Relaxed structures from a DFT study of SiCl2CH3 adsorbed on Si-terminated MnP-type RhSi(011) (axes b < a < c)

They can include metastable forms and reference structures, such as a clean host or a free molecule. Learned potentials proposed many of the starting structures, and made any amorphous part.

A slab (CCl2H3Rh48Si49), relaxed in rev-vdW-DF2 with the first 48 atoms held:
103
Lattice="13.2151 0 0 -5.5688 11.9845 0 0 0 25" pbc="T T F"
Si 12.645 1.027 6
Si 5.431 1.414 6
Si 7.949 4.023 6
Si 0.735 4.41 6
Si 3.253 7.019 6
Si 9.255 7.406 6
Si -1.443 10.016 6
Si 4.559 10.403 6
Rh 10.353 0.718 6.726
Rh 1.421 2.201 6.726
Rh 5.657 3.714 6.726
Rh 9.94 5.197 6.726
Rh 0.961 6.71 6.726
Rh 5.244 8.194 6.726
Rh -3.735 9.707 6.726
Rh 0.548 11.19 6.726
Rh 3.475 0.243 6.992
Rh 7.711 1.756 6.992
Rh -1.221 3.239 6.992
Rh 3.015 4.752 6.992
Rh 7.298 6.235 6.992
Rh -1.681 7.748 6.992
Rh 2.602 9.231 6.992
Rh 6.838 10.744 6.992
Si 3.701 2.543 7.718
Si 9.702 2.93 7.718
Si -0.995 5.539 7.718
Si 5.006 5.926 7.718
Si 7.524 8.535 7.718
Si 0.31 8.922 7.718
Si 2.828 11.531 7.718
Si -4.386 11.918 7.718
Si 0.161 2.173 8.795
Si 6.162 2.559 8.795
Si 8.68 5.169 8.795
Si 1.466 5.556 8.795
Si 3.984 8.165 8.795
Si -3.23 8.552 8.795
Si -0.712 11.161 8.795
Si 5.289 11.548 8.795
Rh 6.848 0.35 9.521
Rh 11.084 1.863 9.521
Rh 2.152 3.346 9.521
Rh 6.388 4.859 9.521
Rh -2.544 6.343 9.521
Rh 1.692 7.856 9.521
Rh 5.975 9.339 9.521
Rh -3.004 10.852 9.521
Rh -0.47 4.386 9.716
Rh 3.747 5.923 9.728
Rh 8.046 7.388 9.738
Rh -0.949 8.913 9.738
Rh 3.348 10.38 9.725
Rh 7.569 11.915 9.733
Rh 4.233 1.423 9.774
Rh 8.438 2.902 9.755
Si 4.429 3.729 10.443
Si 9.149 0.702 10.477
Si 1.929 1.075 10.495
Si 10.459 4.073 10.475
Si -0.269 6.693 10.483
Si 5.755 7.08 10.489
Si 8.248 9.703 10.476
Si 1.062 10.062 10.471
Si 5.603 0.433 11.631
Si 7.025 3.808 11.623
Si 11.657 0.822 11.699
Si 0.92 3.443 11.66
Si 9.444 6.444 11.675
Si 2.315 6.764 11.665
Si 4.735 9.454 11.664
Si -2.392 9.775 11.666
Rh -1.373 3.175 12.23
Rh 3.04 4.538 12.234
Rh 6.822 10.578 12.249
Rh 3.308 0.154 12.287
Rh 7.138 6.154 12.28
Rh -1.68 7.559 12.268
Rh 2.438 9.134 12.254
Rh 7.655 1.602 12.386
Rh 0.703 1.158 12.505
Rh 9.236 4.136 12.474
Rh 0.33 5.62 12.496
Rh 4.54 7.155 12.506
Rh 8.826 8.626 12.489
Rh -0.157 10.14 12.482
Rh 4.11 11.632 12.477
Rh 5.027 2.587 12.607
Si 5.235 4.947 13.019
Si 0.547 7.921 13.046
Si 6.531 8.344 13.04
Si -4.164 10.927 13.044
Si 1.84 11.29 13.048
Si 2.696 2.32 13.079
Si -1.985 5.313 13.054
Si 9.963 1.949 13.276
Si 6.557 2.138 14.376
H 7.433 4.335 15.133
Cl 10.325 1.711 15.339
Cl 6.039 0.485 15.606
C 7.082 3.42 15.636
H 7.895 3.015 16.254
H 6.229 3.664 16.29

A slab (CCl2H3Rh48Si49), relaxed in rev-vdW-DF2 with the first 48 atoms held:
103
Lattice="13.2151 0 0 -5.5688 11.9845 0 0 0 25" pbc="T T F"
Si 12.645 1.027 6
Si 5.431 1.414 6
Si 7.949 4.023 6
Si 0.735 4.41 6
Si 3.253 7.019 6
Si 9.255 7.406 6
Si -1.443 10.016 6
Si 4.559 10.403 6
Rh 10.353 0.718 6.726
Rh 1.421 2.201 6.726
Rh 5.657 3.714 6.726
Rh 9.94 5.197 6.726
Rh 0.961 6.71 6.726
Rh 5.244 8.194 6.726
Rh -3.735 9.707 6.726
Rh 0.548 11.19 6.726
Rh 3.475 0.243 6.992
Rh 7.711 1.756 6.992
Rh -1.221 3.239 6.992
Rh 3.015 4.752 6.992
Rh 7.298 6.235 6.992
Rh -1.681 7.748 6.992
Rh 2.602 9.231 6.992
Rh 6.838 10.744 6.992
Si 3.701 2.543 7.718
Si 9.702 2.93 7.718
Si -0.995 5.539 7.718
Si 5.006 5.926 7.718
Si 7.524 8.535 7.718
Si 0.31 8.922 7.718
Si 2.828 11.531 7.718
Si -4.386 11.918 7.718
Si 0.161 2.173 8.795
Si 6.162 2.559 8.795
Si 8.68 5.169 8.795
Si 1.466 5.556 8.795
Si 3.984 8.165 8.795
Si -3.23 8.552 8.795
Si -0.712 11.161 8.795
Si 5.289 11.548 8.795
Rh 6.848 0.35 9.521
Rh 11.084 1.863 9.521
Rh 2.152 3.346 9.521
Rh 6.388 4.859 9.521
Rh -2.544 6.343 9.521
Rh 1.692 7.856 9.521
Rh 5.975 9.339 9.521
Rh -3.004 10.852 9.521
Rh 8.442 2.92 9.736
Rh -0.472 4.393 9.735
Rh 3.742 5.915 9.735
Rh 8.046 7.385 9.731
Rh 3.358 10.389 9.73
Rh 7.565 11.902 9.713
Rh 4.204 1.383 9.778
Rh -0.931 8.941 9.776
Si 1.084 10.083 10.432
Si 9.128 0.717 10.483
Si 1.912 1.073 10.471
Si 4.422 3.715 10.48
Si 10.451 4.079 10.484
Si -0.274 6.703 10.483
Si 5.752 7.078 10.488
Si 8.259 9.699 10.478
Si 5.615 0.492 11.623
Si 11.715 0.797 11.651
Si 0.928 3.457 11.667
Si 7.01 3.798 11.666
Si 9.434 6.458 11.668
Si 2.307 6.777 11.661
Si 4.727 9.446 11.664
Si -2.454 9.79 11.668
Rh 2.405 9.162 12.231
Rh 6.823 10.558 12.191
Rh 7.707 1.582 12.277
Rh -1.369 3.159 12.262
Rh 3.009 4.576 12.284
Rh 7.129 6.168 12.272
Rh -1.687 7.578 12.265
Rh 3.35 0.074 12.499
Rh 0.738 1.131 12.472
Rh 5.004 2.641 12.488
Rh 9.239 4.16 12.502
Rh 0.313 5.631 12.502
Rh 4.525 7.17 12.503
Rh 8.822 8.636 12.486
Rh 4.145 11.632 12.495
Rh -0.187 10.161 12.554
Si 9.946 1.951 13.04
Si 5.238 4.954 13.041
Si -1.989 5.342 13.044
Si 1.858 11.329 13.015
Si 2.696 2.343 13.054
Si 0.539 7.922 13.051
Si 6.524 8.356 13.059
Si -4.265 10.92 13.332
Si -1.042 11.387 14.41
H 5.744 1.516 14.96
Cl -4.601 11.046 15.409
C 5.307 0.686 15.535
Cl -1.483 9.835 15.744
H 6.076 0.229 16.177
H 4.509 1.082 16.185

A slab (CCl2H3Rh48Si49), relaxed in rev-vdW-DF2 with the first 48 atoms held:
103
Lattice="13.2151 0 0 -5.5688 11.9845 0 0 0 25" pbc="T T F"
Si 12.645 1.027 6
Si 5.431 1.414 6
Si 7.949 4.023 6
Si 0.735 4.41 6
Si 3.253 7.019 6
Si 9.255 7.406 6
Si -1.443 10.016 6
Si 4.559 10.403 6
Rh 10.353 0.718 6.726
Rh 1.421 2.201 6.726
Rh 5.657 3.714 6.726
Rh 9.94 5.197 6.726
Rh 0.961 6.71 6.726
Rh 5.244 8.194 6.726
Rh -3.735 9.707 6.726
Rh 0.548 11.19 6.726
Rh 3.475 0.243 6.992
Rh 7.711 1.756 6.992
Rh -1.221 3.239 6.992
Rh 3.015 4.752 6.992
Rh 7.298 6.235 6.992
Rh -1.681 7.748 6.992
Rh 2.602 9.231 6.992
Rh 6.838 10.744 6.992
Si 3.701 2.543 7.718
Si 9.702 2.93 7.718
Si -0.995 5.539 7.718
Si 5.006 5.926 7.718
Si 7.524 8.535 7.718
Si 0.31 8.922 7.718
Si 2.828 11.531 7.718
Si -4.386 11.918 7.718
Si 0.161 2.173 8.795
Si 6.162 2.559 8.795
Si 8.68 5.169 8.795
Si 1.466 5.556 8.795
Si 3.984 8.165 8.795
Si -3.23 8.552 8.795
Si -0.712 11.161 8.795
Si 5.289 11.548 8.795
Rh 6.848 0.35 9.521
Rh 11.084 1.863 9.521
Rh 2.152 3.346 9.521
Rh 6.388 4.859 9.521
Rh -2.544 6.343 9.521
Rh 1.692 7.856 9.521
Rh 5.975 9.339 9.521
Rh -3.004 10.852 9.521
Rh 4.217 1.391 9.734
Rh 8.441 2.918 9.735
Rh -0.473 4.396 9.733
Rh 3.742 5.915 9.731
Rh 8.047 7.388 9.732
Rh 3.362 10.389 9.712
Rh 7.569 11.909 9.731
Rh -0.937 8.94 9.773
Si 1.088 10.079 10.43
Si 9.125 0.709 10.482
Si 1.93 1.08 10.491
Si 4.428 3.704 10.479
Si 10.447 4.085 10.483
Si -0.286 6.705 10.515
Si 5.749 7.073 10.477
Si 8.242 9.695 10.472
Si 5.607 0.442 11.657
Si 11.7 0.795 11.663
Si 0.916 3.462 11.662
Si 7.008 3.78 11.664
Si 9.454 6.45 11.669
Si 2.279 6.784 11.683
Si 4.722 9.443 11.655
Si -2.421 9.748 11.657
Rh 2.413 9.152 12.195
Rh 3.31 0.145 12.292
Rh 7.697 1.559 12.264
Rh -1.386 3.167 12.26
Rh 3.012 4.573 12.263
Rh 7.134 6.158 12.255
Rh -1.698 7.544 12.326
Rh 6.82 10.562 12.251
Rh 0.712 1.167 12.507
Rh 5.013 2.63 12.493
Rh 9.228 4.155 12.496
Rh 0.317 5.633 12.514
Rh 4.521 7.152 12.491
Rh 8.819 8.622 12.496
Rh -0.236 10.078 12.523
Rh 4.14 11.625 12.498
Si 9.924 1.946 13.041
Si 2.713 2.339 13.036
Si 5.24 4.942 13.034
Si 6.512 8.329 13.037
Si -4.186 10.934 13.028
Si 1.84 11.293 13.015
Si -1.996 5.335 13.085
Si 0.559 7.926 13.209
Si -0.624 10.146 14.781
H -2.739 9.052 15.436
Cl 0.568 8.193 15.498
Cl 0.542 11.554 15.845
C -2.13 9.866 15.857
H -2.73 10.789 15.881
H -1.828 9.616 16.883

A slab (CCl2H3Rh48Si49), relaxed in rev-vdW-DF2 with the first 48 atoms held:
103
Lattice="13.2151 0 0 -5.5688 11.9845 0 0 0 25" pbc="T T F"
Si 12.645 1.027 6
Si 5.431 1.414 6
Si 7.949 4.023 6
Si 0.735 4.41 6
Si 3.253 7.019 6
Si 9.255 7.406 6
Si -1.443 10.016 6
Si 4.559 10.403 6
Rh 10.353 0.718 6.726
Rh 1.421 2.201 6.726
Rh 5.657 3.714 6.726
Rh 9.94 5.197 6.726
Rh 0.961 6.71 6.726
Rh 5.244 8.194 6.726
Rh -3.735 9.707 6.726
Rh 0.548 11.19 6.726
Rh 3.475 0.243 6.992
Rh 7.711 1.756 6.992
Rh -1.221 3.239 6.992
Rh 3.015 4.752 6.992
Rh 7.298 6.235 6.992
Rh -1.681 7.748 6.992
Rh 2.602 9.231 6.992
Rh 6.838 10.744 6.992
Si 3.701 2.543 7.718
Si 9.702 2.93 7.718
Si -0.995 5.539 7.718
Si 5.006 5.926 7.718
Si 7.524 8.535 7.718
Si 0.31 8.922 7.718
Si 2.828 11.531 7.718
Si -4.386 11.918 7.718
Si 0.161 2.173 8.795
Si 6.162 2.559 8.795
Si 8.68 5.169 8.795
Si 1.466 5.556 8.795
Si 3.984 8.165 8.795
Si -3.23 8.552 8.795
Si -0.712 11.161 8.795
Si 5.289 11.548 8.795
Rh 6.848 0.35 9.521
Rh 11.084 1.863 9.521
Rh 2.152 3.346 9.521
Rh 6.388 4.859 9.521
Rh -2.544 6.343 9.521
Rh 1.692 7.856 9.521
Rh 5.975 9.339 9.521
Rh -3.004 10.852 9.521
Rh 8.445 2.921 9.729
Rh -0.475 4.391 9.733
Rh 3.745 5.911 9.731
Rh 8.049 7.391 9.738
Rh -0.949 8.912 9.729
Rh 3.342 10.386 9.738
Rh 7.567 11.905 9.725
Rh 4.211 1.386 9.787
Si 9.132 0.71 10.483
Si 1.914 1.087 10.469
Si 4.431 3.714 10.49
Si 10.45 4.079 10.489
Si -0.263 6.7 10.477
Si 5.751 7.076 10.485
Si 8.251 9.701 10.467
Si 1.036 10.075 10.517
Si 5.646 0.477 11.644
Si 0.926 3.483 11.648
Si -2.358 9.799 11.64
Si 11.72 0.812 11.658
Si 7.025 3.807 11.66
Si 9.453 6.457 11.662
Si 2.325 6.805 11.652
Si 4.735 9.463 11.661
Rh 7.734 1.599 12.256
Rh -1.359 3.173 12.274
Rh 3.026 4.604 12.281
Rh 7.149 6.173 12.274
Rh -1.665 7.588 12.251
Rh 2.438 9.174 12.281
Rh 6.832 10.576 12.251
Rh 3.389 0.135 12.495
Rh 0.752 1.165 12.499
Rh 5.024 2.65 12.502
Rh 9.252 4.173 12.516
Rh 0.327 5.647 12.506
Rh 4.546 7.173 12.509
Rh 8.845 8.639 12.48
Rh 4.158 11.644 12.511
Rh -0.141 10.188 12.604
Si 2.697 2.405 13.025
Si 5.256 4.963 13.043
Si 0.568 7.94 13.034
Si 6.539 8.349 13.039
Si -4.181 10.926 13.015
Si 9.957 1.961 13.052
Si -1.97 5.354 13.053
Si 1.88 11.352 13.062
Si -1.615 11.906 14.759
Cl 5.648 1.06 15.355
Cl -1.124 9.943 15.42
H 2.408 1.51 15.897
H -3.818 11.84 15.926
C 2.672 0.45 16.03
H 3.077 0.309 17.043

A slab (CCl2H3Rh48Si49), relaxed in rev-vdW-DF2 with the first 48 atoms held:
103
Lattice="13.2151 0 0 -5.5688 11.9845 0 0 0 25" pbc="T T F"
Si 12.645 1.027 6
Si 5.431 1.414 6
Si 7.949 4.023 6
Si 0.735 4.41 6
Si 3.253 7.019 6
Si 9.255 7.406 6
Si -1.443 10.016 6
Si 4.559 10.403 6
Rh 10.353 0.718 6.726
Rh 1.421 2.201 6.726
Rh 5.657 3.714 6.726
Rh 9.94 5.197 6.726
Rh 0.961 6.71 6.726
Rh 5.244 8.194 6.726
Rh -3.735 9.707 6.726
Rh 0.548 11.19 6.726
Rh 3.475 0.243 6.992
Rh 7.711 1.756 6.992
Rh -1.221 3.239 6.992
Rh 3.015 4.752 6.992
Rh 7.298 6.235 6.992
Rh -1.681 7.748 6.992
Rh 2.602 9.231 6.992
Rh 6.838 10.744 6.992
Si 3.701 2.543 7.718
Si 9.702 2.93 7.718
Si -0.995 5.539 7.718
Si 5.006 5.926 7.718
Si 7.524 8.535 7.718
Si 0.31 8.922 7.718
Si 2.828 11.531 7.718
Si -4.386 11.918 7.718
Si 0.161 2.173 8.795
Si 6.162 2.559 8.795
Si 8.68 5.169 8.795
Si 1.466 5.556 8.795
Si 3.984 8.165 8.795
Si -3.23 8.552 8.795
Si -0.712 11.161 8.795
Si 5.289 11.548 8.795
Rh 6.848 0.35 9.521
Rh 11.084 1.863 9.521
Rh 2.152 3.346 9.521
Rh 6.388 4.859 9.521
Rh -2.544 6.343 9.521
Rh 1.692 7.856 9.521
Rh 5.975 9.339 9.521
Rh -3.004 10.852 9.521
Rh 4.223 1.395 9.739
Rh 8.443 2.921 9.738
Rh -0.475 4.388 9.725
Rh 3.746 5.923 9.733
Rh 3.353 10.379 9.716
Rh 7.57 11.915 9.728
Rh 8.056 7.416 9.774
Rh -0.954 8.894 9.756
Si 8.252 9.722 10.442
Si 9.123 0.701 10.483
Si 1.932 1.088 10.489
Si 4.425 3.711 10.477
Si 10.454 4.07 10.47
Si -0.243 6.694 10.477
Si 5.752 7.068 10.495
Si 1.067 10.066 10.475
Si 9.426 6.425 11.631
Si -2.367 9.8 11.623
Si 5.621 0.452 11.675
Si 11.707 0.772 11.665
Si 0.912 3.462 11.663
Si 7 3.783 11.666
Si 2.265 6.815 11.699
Si 4.743 9.436 11.659
Rh 2.999 4.586 12.25
Rh 2.451 9.168 12.23
Rh 6.863 10.53 12.234
Rh 3.315 0.162 12.28
Rh 7.712 1.567 12.268
Rh -1.385 3.142 12.253
Rh 7.131 6.146 12.286
Rh -1.737 7.594 12.389
Rh 0.717 1.163 12.506
Rh 5.003 2.634 12.489
Rh 9.235 4.147 12.481
Rh 0.287 5.641 12.478
Rh 4.526 7.151 12.504
Rh -0.156 10.129 12.474
Rh 4.153 11.613 12.496
Rh 8.85 8.58 12.606
Si 9.94 1.929 13.046
Si 2.708 2.352 13.041
Si 5.228 4.936 13.044
Si -1.983 5.297 13.048
Si -4.157 10.94 13.019
Si 6.519 8.312 13.077
Si 1.838 11.306 13.054
Si 0.572 7.942 13.276
Si -2.835 8.132 14.377
H -1.968 10.331 15.142
Cl 0.935 7.708 15.34
Cl 9.845 6.484 15.605
C -2.315 9.413 15.64
H -1.5 9.007 16.257
H -3.168 9.649 16.296
